Relaxed structures from a DFT study of interstitial B at the 90° Shockley partial in Si (Fd-3m)

They can include metastable forms and reference structures, such as a clean host or a free molecule. Learned potentials proposed many of the starting structures, and made any amorphous part.

The defect in the dipole's cell (BSi576, charge -3), relaxed in r2SCAN:
577
Lattice="18.8602 -18.9094 0.0129 21.0645 18.9094 -0.0214 0 0 15.3992" pbc="T T T"
Si 19.64 -16.146 0.016
Si 21.827 -15.342 0.019
Si 15.051 -13.016 0.012
Si 21.735 -12.983 0.013
Si 17.273 -12.212 0.015
Si 23.92 -12.149 0.012
Si 10.538 -9.881 0.015
Si 17.246 -9.847 0.011
Si 23.894 -9.805 0.008
Si 19.471 -9.054 0.01
Si 19.503 -6.694 0.011
Si 26.126 -6.673 0.002
Si 8.26 -5.884 0.008
Si 15.054 -5.905 0.005
Si 21.728 -5.895 0.008
Si 28.341 -5.9 0.024
Si 15.16 -3.541 0.005
Si 21.834 -3.539 0.009
Si 28.402 -3.549 0.043
Si 3.681 -2.753 0.017
Si 17.426 -2.76 0.005
Si 24.065 -2.739 0.003
Si 17.738 -0.414 0.013
Si 1.098 0.402 0.028
Si 19.966 0.402 -0.003
Si 20.266 2.748 0.009
Si 26.976 2.713 -0.001
Si 33.985 2.665 0.006
Si 7.342 2.797 0.001
Si 13.751 2.888 0.017
Si 36.195 3.527 0
Si 15.962 3.596 0.006
Si 22.508 3.552 0.01
Si 29.344 5.815 0.023
Si 16.021 5.932 0.006
Si 22.622 5.908 0.005
Si 31.59 6.626 -0.002
Si 18.231 6.709 0.001
Si 24.863 6.687 0.009
Si 18.25 9.055 0
Si 24.895 9.051 0.003
Si 13.847 9.833 0.016
Si 27.13 9.828 0.008
Si 20.457 9.852 -0.004
Si 13.819 12.169 0.04
Si 20.421 12.208 -0.009
Si 27.106 12.205 -0.003
Si 22.631 12.999 -0.008
Si 22.537 15.357 -0.012
Si 18.1 16.138 -0.017
Si 3.358 -0.393 0.08
Si 7.632 0.432 0.071
Si 29.294 3.418 0.054
Si 30.619 -2.811 0.175
Si 13.35 0.605 0.262
Si 31.199 -0.623 0.931
Si 11.138 0.616 1.257
Si 33.417 -0.621 1.746
Si 11.719 -3.433 1.805
Si 10.582 2.869 1.759
Si 16.314 -16.152 1.934
Si 18.515 -15.347 1.94
Si 18.413 -12.99 1.936
Si 25.022 -12.951 1.922
Si 13.88 -12.266 1.935
Si 20.62 -12.195 1.935
Si 13.88 -9.873 1.928
Si 20.585 -9.839 1.932
Si 27.181 -9.809 1.906
Si 16.116 -9.069 1.938
Si 29.401 -9.086 1.924
Si 9.424 -9.046 1.94
Si 22.793 -9.034 1.934
Si 29.395 -6.765 1.932
Si 16.153 -6.694 1.94
Si 22.818 -6.683 1.933
Si 9.432 -6.643 1.929
Si 18.395 -5.909 1.937
Si 25.033 -5.897 1.927
Si 11.679 -5.831 1.868
Si 4.837 -3.531 1.945
Si 18.502 -3.548 1.941
Si 25.116 -3.545 1.93
Si 33.768 -2.922 1.942
Si 14.049 -2.708 1.908
Si 20.746 -2.746 1.932
Si 21.004 -0.394 1.934
Si 27.556 -0.417 1.911
Si 23.25 0.41 1.903
Si 37.711 0.399 1.889
Si 16.977 2.747 1.935
Si 4.076 2.765 1.933
Si 23.604 2.753 1.934
Si 32.713 3.365 1.926
Si 19.198 3.547 1.934
Si 25.888 3.517 1.94
Si 6.228 3.614 1.906
Si 12.719 3.727 1.921
Si 32.706 5.784 1.92
Si 19.304 5.901 1.928
Si 25.977 5.885 1.934
Si 12.738 6.036 1.927
Si 14.956 6.734 1.929
Si 21.525 6.704 1.928
Si 8.34 6.776 1.861
Si 28.262 9.03 1.936
Si 14.955 9.063 1.934
Si 21.558 9.062 1.924
Si 17.155 9.847 1.924
Si 23.782 9.854 1.924
Si 17.117 12.19 1.918
Si 23.757 12.217 1.921
Si 19.31 12.991 1.917
Si 25.981 13.012 1.922
Si 19.212 15.341 1.908
Si 21.398 16.146 1.91
Si 21.085 18.506 1.912
Si 31.595 -6.017 2.014
Si 27.333 -2.774 1.959
Si 7.061 -2.703 1.955
Si 14.533 -0.382 2.006
Si 4.485 0.418 2.002
Si 16.745 0.396 1.96
Si 30.354 2.646 2.039
Si 28.238 6.634 1.958
Si 31.583 -3.695 2.086
Si 6.797 -0.335 2.108
Si 29.737 0.357 2.389
Si 11.241 -0.345 3.464
Si 34.349 0.345 3.697
Si 9.472 3.687 3.695
Si 26.08 -9.06 3.839
Si 12.766 -9.037 3.845
Si 12.785 -6.641 3.823
Si 10.661 -2.651 3.753
Si 24.264 -0.393 3.841
Si 36.625 -0.413 3.79
Si 1.098 0.405 3.843
Si 26.486 0.375 3.817
Si 33.987 2.7 3.823
Si 13.694 2.779 3.828
Si 36.206 3.531 3.832
Si 9.449 6.013 3.764
Si 11.644 6.773 3.85
Si 18.241 9.038 3.847
Si 24.907 9.073 3.848
Si 20.449 9.842 3.85
Si 20.415 12.197 3.844
Si 27.146 12.257 3.844
Si 22.621 12.991 3.844
Si 22.521 15.347 3.837
Si 18.12 16.141 3.839
Si 19.641 -16.145 3.866
Si 21.828 -15.34 3.869
Si 15.056 -13.014 3.855
Si 21.727 -12.989 3.861
Si 17.279 -12.214 3.859
Si 23.92 -12.188 3.857
Si 10.54 -9.876 3.86
Si 17.25 -9.851 3.858
Si 23.88 -9.844 3.855
Si 19.473 -9.059 3.858
Si 19.504 -6.699 3.857
Si 26.078 -6.731 3.851
Si 28.296 -6.031 3.852
Si 15.041 -5.877 3.863
Si 21.726 -5.898 3.857
Si 8.321 -5.804 3.862
Si 28.311 -3.723 3.862
Si 34.835 -3.631 3.884
Si 15.118 -3.503 3.87
Si 21.824 -3.543 3.855
Si 8.314 -3.389 3.853
Si 3.658 -2.762 3.862
Si 17.403 -2.748 3.867
Si 24.048 -2.747 3.852
Si 3.334 -0.401 3.868
Si 17.703 -0.401 3.928
Si 13.438 0.42 3.9
Si 19.955 0.402 3.885
Si 20.268 2.749 3.86
Si 26.97 2.706 3.889
Si 7.297 2.897 3.857
Si 15.913 3.545 3.856
Si 22.509 3.555 3.854
Si 29.344 5.833 3.914
Si 16.002 5.896 3.852
Si 22.626 5.915 3.852
Si 31.597 6.631 3.851
Si 18.215 6.687 3.852
Si 24.866 6.702 3.851
Si 11.637 9.093 3.855
Si 13.861 9.803 3.87
Si 27.146 9.868 3.851
Si 13.848 12.123 3.895
Si 16.028 12.941 3.862
Si 30.451 -2.87 4.006
Si 29.304 3.44 3.979
Si 7.71 0.606 4.124
Si 29.851 -0.628 4.54
Si 9.914 0.608 5.125
Si 27.659 -0.604 5.573
Si 10.45 2.854 5.627
Si 11.71 -3.441 5.739
Si 33.459 -0.432 5.679
Si 37.713 0.397 5.724
Si 8.353 6.754 5.714
Si 16.295 -16.156 5.786
Si 18.502 -15.356 5.791
Si 18.405 -12.998 5.789
Si 25.018 -12.939 5.796
Si 13.929 -12.212 5.781
Si 20.613 -12.205 5.788
Si 13.903 -9.838 5.77
Si 20.575 -9.849 5.786
Si 27.187 -9.822 5.759
Si 16.136 -9.053 5.782
Si 22.783 -9.053 5.78
Si 29.395 -9.063 5.791
Si 9.423 -9.049 5.787
Si 16.166 -6.688 5.779
Si 22.799 -6.706 5.783
Si 29.39 -6.741 5.797
Si 9.432 -6.65 5.784
Si 31.603 -6.018 5.819
Si 18.406 -5.908 5.783
Si 25.01 -5.933 5.777
Si 11.675 -5.838 5.762
Si 18.513 -3.551 5.782
Si 25.063 -3.597 5.782
Si 4.82 -3.547 5.78
Si 27.275 -2.893 5.77
Si 33.702 -2.801 5.767
Si 7.03 -2.706 5.77
Si 14.013 -2.701 5.82
Si 20.755 -2.746 5.783
Si 21.034 -0.399 5.793
Si 4.319 0.411 5.821
Si 23.257 0.417 5.777
Si 16.963 2.744 5.787
Si 4.076 2.776 5.782
Si 23.588 2.761 5.783
Si 19.192 3.543 5.782
Si 25.855 3.54 5.786
Si 32.851 3.504 5.78
Si 6.234 3.634 5.8
Si 12.666 3.581 5.756
Si 12.705 5.928 5.763
Si 19.301 5.9 5.779
Si 25.965 5.904 5.781
Si 32.775 5.877 5.771
Si 14.925 6.679 5.779
Si 21.524 6.698 5.778
Si 28.215 6.682 5.802
Si 14.945 9.015 5.788
Si 21.557 9.056 5.775
Si 28.252 9.06 5.783
Si 17.15 9.81 5.777
Si 23.78 9.846 5.775
Si 17.127 12.151 5.774
Si 23.75 12.208 5.769
Si 19.31 12.987 5.77
Si 25.973 12.998 5.769
Si 19.225 15.344 5.765
Si 21.41 16.149 5.767
Si 21.113 18.514 5.753
Si 31.576 -3.698 5.859
Si 6.529 -0.371 5.882
Si 14.266 -0.341 5.949
Si 16.582 0.405 5.854
Si 30.624 2.684 5.869
Si 31.277 0.379 6.032
Si 9.817 -0.371 7.312
Si 10.412 -2.681 7.596
Si 24.396 -0.395 7.643
Si 26.697 0.345 7.562
Si 34.486 0.349 7.621
Si 9.467 3.679 7.588
Si 9.44 6.003 7.642
Si 19.636 -16.147 7.72
Si 21.824 -15.344 7.72
Si 15.059 -13.005 7.714
Si 21.731 -12.986 7.714
Si 17.28 -12.207 7.716
Si 23.917 -12.155 7.713
Si 10.541 -9.871 7.714
Si 17.249 -9.842 7.713
Si 23.889 -9.812 7.709
Si 12.773 -9.059 7.697
Si 19.473 -9.052 7.712
Si 26.097 -9.029 7.686
Si 12.806 -6.676 7.675
Si 19.503 -6.692 7.713
Si 26.115 -6.689 7.701
Si 8.26 -5.883 7.709
Si 15.057 -5.902 7.707
Si 21.728 -5.895 7.711
Si 28.331 -5.929 7.719
Si 28.374 -3.587 7.719
Si 34.809 -3.624 7.675
Si 8.189 -3.508 7.698
Si 15.161 -3.539 7.708
Si 21.829 -3.537 7.713
Si 3.682 -2.753 7.721
Si 17.428 -2.758 7.71
Si 24.06 -2.74 7.705
Si 17.738 -0.412 7.719
Si 36.708 -0.409 7.669
Si 1.089 0.4 7.737
Si 19.969 0.403 7.706
Si 20.265 2.749 7.71
Si 27.003 2.702 7.667
Si 34.004 2.691 7.706
Si 7.34 2.796 7.702
Si 13.75 2.888 7.719
Si 29.311 3.448 7.722
Si 36.212 3.539 7.703
Si 15.961 3.597 7.71
Si 22.507 3.553 7.711
Si 29.348 5.838 7.703
Si 16.02 5.933 7.711
Si 22.621 5.909 7.707
Si 31.597 6.64 7.694
Si 11.646 6.745 7.684
Si 18.231 6.707 7.706
Si 24.861 6.69 7.709
Si 11.638 9.07 7.692
Si 18.25 9.053 7.707
Si 24.894 9.054 7.703
Si 13.856 9.802 7.708
Si 27.128 9.833 7.715
Si 20.457 9.853 7.701
Si 13.838 12.127 7.722
Si 20.422 12.208 7.698
Si 27.105 12.208 7.701
Si 16.021 12.946 7.682
Si 22.631 13 7.697
Si 22.538 15.358 7.695
Si 18.107 16.137 7.682
Si 30.599 -2.886 7.809
Si 3.353 -0.393 7.784
Si 7.631 0.431 7.771
Si 13.35 0.605 7.965
Si 31.136 -0.619 8.137
Si 11.138 0.616 8.959
Si 33.256 -0.596 9.381
Si 11.719 -3.434 9.506
Si 10.581 2.869 9.46
Si 16.31 -16.153 9.643
Si 18.512 -15.347 9.645
Si 18.412 -12.99 9.64
Si 25.02 -12.951 9.624
Si 13.88 -12.266 9.637
Si 20.62 -12.194 9.638
Si 13.881 -9.873 9.629
Si 20.587 -9.838 9.635
Si 27.179 -9.809 9.609
Si 16.118 -9.068 9.64
Si 29.394 -9.081 9.63
Si 9.424 -9.049 9.642
Si 22.795 -9.031 9.636
Si 29.388 -6.758 9.639
Si 16.155 -6.693 9.642
Si 22.823 -6.68 9.635
Si 9.432 -6.645 9.63
Si 18.398 -5.907 9.64
Si 25.039 -5.891 9.627
Si 11.679 -5.832 9.57
Si 4.837 -3.531 9.65
Si 18.508 -3.545 9.645
Si 25.129 -3.539 9.628
Si 33.739 -2.881 9.608
Si 27.349 -2.77 9.643
Si 14.049 -2.708 9.61
Si 20.754 -2.744 9.639
Si 21.04 -0.394 9.628
Si 27.575 -0.419 9.576
Si 23.305 0.401 9.589
Si 37.695 0.397 9.622
Si 16.977 2.749 9.639
Si 23.617 2.748 9.624
Si 4.074 2.766 9.635
Si 32.71 3.373 9.616
Si 19.2 3.547 9.637
Si 25.902 3.502 9.618
Si 6.226 3.614 9.607
Si 12.718 3.728 9.623
Si 32.706 5.787 9.614
Si 19.305 5.9 9.631
Si 25.984 5.873 9.622
Si 12.737 6.037 9.631
Si 14.954 6.737 9.635
Si 21.526 6.702 9.631
Si 8.338 6.776 9.564
Si 28.264 9.02 9.637
Si 14.953 9.066 9.644
Si 21.559 9.061 9.627
Si 17.153 9.85 9.628
Si 23.782 9.852 9.627
Si 17.112 12.194 9.624
Si 23.757 12.216 9.624
Si 19.305 12.995 9.621
Si 25.981 13.012 9.627
Si 19.203 15.346 9.616
Si 21.391 16.148 9.615
Si 21.072 18.507 9.626
Si 31.603 -6.063 9.675
Si 31.604 -3.762 9.713
Si 7.061 -2.704 9.657
Si 14.534 -0.383 9.708
Si 29.774 0.338 9.667
Si 4.483 0.419 9.703
Si 16.746 0.397 9.665
Si 30.363 2.638 9.676
Si 28.247 6.62 9.657
Si 6.796 -0.335 9.808
Si 11.241 -0.346 11.165
Si 34.201 0.314 11.39
Si 9.472 3.69 11.395
Si 12.763 -9.044 11.546
Si 26.092 -9.034 11.54
Si 12.784 -6.646 11.524
Si 10.66 -2.652 11.453
Si 24.32 -0.391 11.541
Si 36.547 -0.399 11.504
Si 1.097 0.407 11.548
Si 26.554 0.377 11.524
Si 33.945 2.681 11.521
Si 13.695 2.779 11.528
Si 22.521 3.547 11.55
Si 36.178 3.508 11.536
Si 22.632 5.908 11.55
Si 9.45 6.015 11.465
Si 31.593 6.618 11.55
Si 24.875 6.689 11.546
Si 18.239 9.039 11.548
Si 24.912 9.062 11.546
Si 20.411 12.199 11.545
Si 27.148 12.249 11.545
Si 22.619 12.991 11.545
Si 22.517 15.347 11.539
Si 18.096 16.162 11.536
Si 19.641 -16.143 11.57
Si 21.828 -15.335 11.57
Si 15.045 -13.032 11.558
Si 21.732 -12.982 11.563
Si 17.269 -12.223 11.562
Si 23.924 -12.177 11.558
Si 10.538 -9.887 11.561
Si 17.248 -9.857 11.56
Si 23.891 -9.829 11.557
Si 19.472 -9.06 11.559
Si 19.509 -6.699 11.559
Si 26.107 -6.697 11.552
Si 28.319 -5.951 11.558
Si 15.039 -5.879 11.564
Si 21.733 -5.893 11.559
Si 8.321 -5.808 11.563
Si 28.382 -3.62 11.56
Si 34.802 -3.596 11.566
Si 15.119 -3.505 11.571
Si 21.844 -3.539 11.559
Si 8.314 -3.392 11.554
Si 30.57 -2.853 11.607
Si 3.654 -2.762 11.563
Si 17.404 -2.748 11.568
Si 24.074 -2.741 11.557
Si 30.758 -0.535 11.554
Si 3.332 -0.401 11.57
Si 17.717 -0.402 11.625
Si 13.437 0.42 11.6
Si 19.976 0.399 11.578
Si 20.277 2.747 11.558
Si 26.973 2.706 11.576
Si 7.298 2.898 11.557
Si 15.913 3.549 11.559
Si 29.354 5.784 11.606
Si 16 5.901 11.558
Si 18.214 6.689 11.553
Si 11.644 6.779 11.551
Si 11.635 9.101 11.558
Si 13.855 9.825 11.577
Si 20.447 9.843 11.551
Si 27.15 9.857 11.553
Si 13.831 12.15 11.603
Si 16.012 12.968 11.555
Si 29.311 3.372 11.663
Si 7.711 0.608 11.823
Si 9.915 0.609 12.825
B 29.615 -0.277 13.142
Si 10.451 2.855 13.326
Si 11.71 -3.443 13.438
Si 27.675 -0.466 13.395
Si 33.24 -0.451 13.37
Si 37.699 0.392 13.412
Si 8.355 6.761 13.414
Si 16.287 -16.162 13.485
Si 18.496 -15.358 13.492
Si 18.404 -12.998 13.489
Si 25.021 -12.934 13.495
Si 13.911 -12.234 13.481
Si 20.614 -12.2 13.488
Si 13.895 -9.854 13.469
Si 20.583 -9.842 13.486
Si 27.19 -9.813 13.458
Si 9.423 -9.057 13.487
Si 16.128 -9.062 13.481
Si 22.792 -9.037 13.48
Si 29.393 -9.044 13.489
Si 9.432 -6.656 13.484
Si 16.164 -6.694 13.478
Si 22.821 -6.686 13.483
Si 29.386 -6.718 13.497
Si 31.585 -5.967 13.534
Si 18.404 -5.911 13.481
Si 25.036 -5.897 13.478
Si 11.673 -5.841 13.462
Si 18.516 -3.554 13.48
Si 25.129 -3.551 13.484
Si 4.821 -3.548 13.478
Si 27.351 -2.799 13.483
Si 33.69 -2.785 13.472
Si 7.031 -2.707 13.469
Si 14.012 -2.703 13.519
Si 20.76 -2.747 13.48
Si 21.051 -0.401 13.49
Si 4.323 0.413 13.519
Si 16.586 0.403 13.547
Si 23.281 0.412 13.474
Si 16.966 2.742 13.485
Si 4.079 2.778 13.482
Si 23.596 2.757 13.484
Si 19.196 3.541 13.478
Si 25.862 3.533 13.485
Si 32.811 3.46 13.481
Si 6.236 3.638 13.5
Si 12.666 3.582 13.454
Si 32.753 5.843 13.472
Si 12.706 5.93 13.461
Si 19.303 5.898 13.476
Si 25.97 5.895 13.481
Si 28.227 6.649 13.499
Si 14.921 6.693 13.482
Si 21.528 6.694 13.475
Si 14.937 9.034 13.494
Si 28.258 9.036 13.481
Si 21.558 9.053 13.472
Si 17.145 9.82 13.472
Si 23.783 9.84 13.471
Si 17.115 12.162 13.464
Si 23.752 12.204 13.465
Si 19.302 12.993 13.467
Si 25.973 12.996 13.467
Si 19.208 15.35 13.458
Si 21.399 16.151 13.465
Si 21.104 18.515 13.452
Si 31.56 -3.637 13.575
Si 6.531 -0.37 13.58
Si 14.269 -0.342 13.646
Si 30.579 2.61 13.605
Si 31.12 0.314 14.201
Si 9.817 -0.371 15.01
Si 10.412 -2.681 15.295
Si 36.686 -0.411 15.348
Si 34.448 0.322 15.267
Si 26.623 0.371 15.328
Si 9.468 3.681 15.286
Si 9.442 6.006 15.339
Si 12.769 -9.064 15.395
Si 26.103 -9.017 15.384
Si 12.804 -6.68 15.373
Si 34.803 -3.627 15.372
Si 8.189 -3.509 15.396
Si 24.355 -0.391 15.388
Si 11.647 6.748 15.379
Si 11.639 9.073 15.385
Si 16.016 12.947 15.38
